Relaxed surfaces of LiCu2Si (Fm-3m)

Miller indices refer to the conventional cell with roughly a = 5.8 Å. A slab's termination, or an adsorbate's site, needn't be the most stable one. Unless it was free, the lattice is the bulk crystal's, which may come from another functional.

A (110) slab (8 Cu, 4 Li and 4 Si atoms), relaxed in RPBE:
16
Lattice="4.1185 0 0 0 5.8244 0 0 0 20.3177" pbc="T T F"
Li 0 0 6.603
Si 0 2.912 6.996
Cu 2.059 1.63 7.231
Cu 2.059 4.195 7.231
Cu 0 1.41 8.932
Cu 0 4.414 8.932
Si 2.059 0 9.052
Li 2.059 2.912 9.356
Li 0 0 10.961
Si 0 2.912 11.266
Cu 2.059 1.502 11.386
Cu 2.059 4.322 11.386
Cu 0 1.282 13.087
Cu 0 4.542 13.087
Si 2.059 0 13.322
Li 2.059 2.912 13.714

A (110) slab with H added as an adsorbate (16 Cu, 1 H, 8 Li and 8 Si atoms), relaxed in RPBE with the first 16 atoms held:
33
Lattice="4.1185 5.8244 0 -4.1185 5.8244 0 0 0 20.3177" pbc="T T F"
Li 0 0 5.353
Li 0 5.824 5.353
Si 0 2.912 5.746
Si 0 8.737 5.746
Cu -2.059 4.195 5.981
Cu 2.059 4.195 5.981
Cu -2.059 7.454 5.981
Cu 2.059 7.454 5.981
Cu 0 1.41 7.682
Cu 0 4.414 7.682
Cu 0 7.234 7.682
Cu 0 10.239 7.682
Si -2.059 5.824 7.802
Si 2.059 5.824 7.802
Li -2.059 2.912 8.106
Li 2.059 2.912 8.106
Li -0.017 0.048 9.756
Si 0 2.912 9.82
Li 0.017 5.776 9.756
Si 0 8.737 10.009
Cu 2.05 4.235 10.223
Cu -2.048 4.269 10.196
Cu -2.071 7.38 10.196
Cu 2.068 7.414 10.223
Cu -0.001 7.043 11.837
Cu 0.001 10.43 11.837
Cu -0.001 1.422 11.963
Cu 0.001 4.403 11.963
Si 2.059 5.824 12.05
Si -2.059 5.824 12.057
Li -2.052 8.729 12.629
Li 2.052 8.745 12.629
H 0 2.912 12.897

A (110) slab with H added as an adsorbate (16 Cu, 1 H, 8 Li and 8 Si atoms), relaxed in RPBE with the first 16 atoms held:
33
Lattice="4.1185 5.8244 0 -4.1185 5.8244 0 0 0 20.3177" pbc="T T F"
Li 0 0 5.353
Li 0 5.824 5.353
Si 0 2.912 5.746
Si 0 8.737 5.746
Cu -2.059 4.195 5.981
Cu 2.059 4.195 5.981
Cu -2.059 7.454 5.981
Cu 2.059 7.454 5.981
Cu 0 1.41 7.682
Cu 0 4.414 7.682
Cu 0 7.234 7.682
Cu 0 10.239 7.682
Si -2.059 5.824 7.802
Si 2.059 5.824 7.802
Li -2.059 2.912 8.106
Li 2.059 2.912 8.106
Li -3.807 5.823 9.764
Li -0.311 5.823 9.764
Si 0 2.913 9.855
Si 0 8.737 9.855
Cu 2.059 4.505 10.03
Cu 2.059 7.141 10.028
Cu -2.059 3.861 10.678
Cu -2.059 7.782 10.672
Cu -0.092 1.346 11.815
Cu 0.091 4.479 11.817
Cu 0.092 7.17 11.815
Cu -0.091 10.304 11.817
Si -2.059 5.824 12.141
Si 2.059 5.824 12.189
Li 2.059 3.062 12.934
Li 2.059 8.584 12.94
H -2.059 5.828 13.663
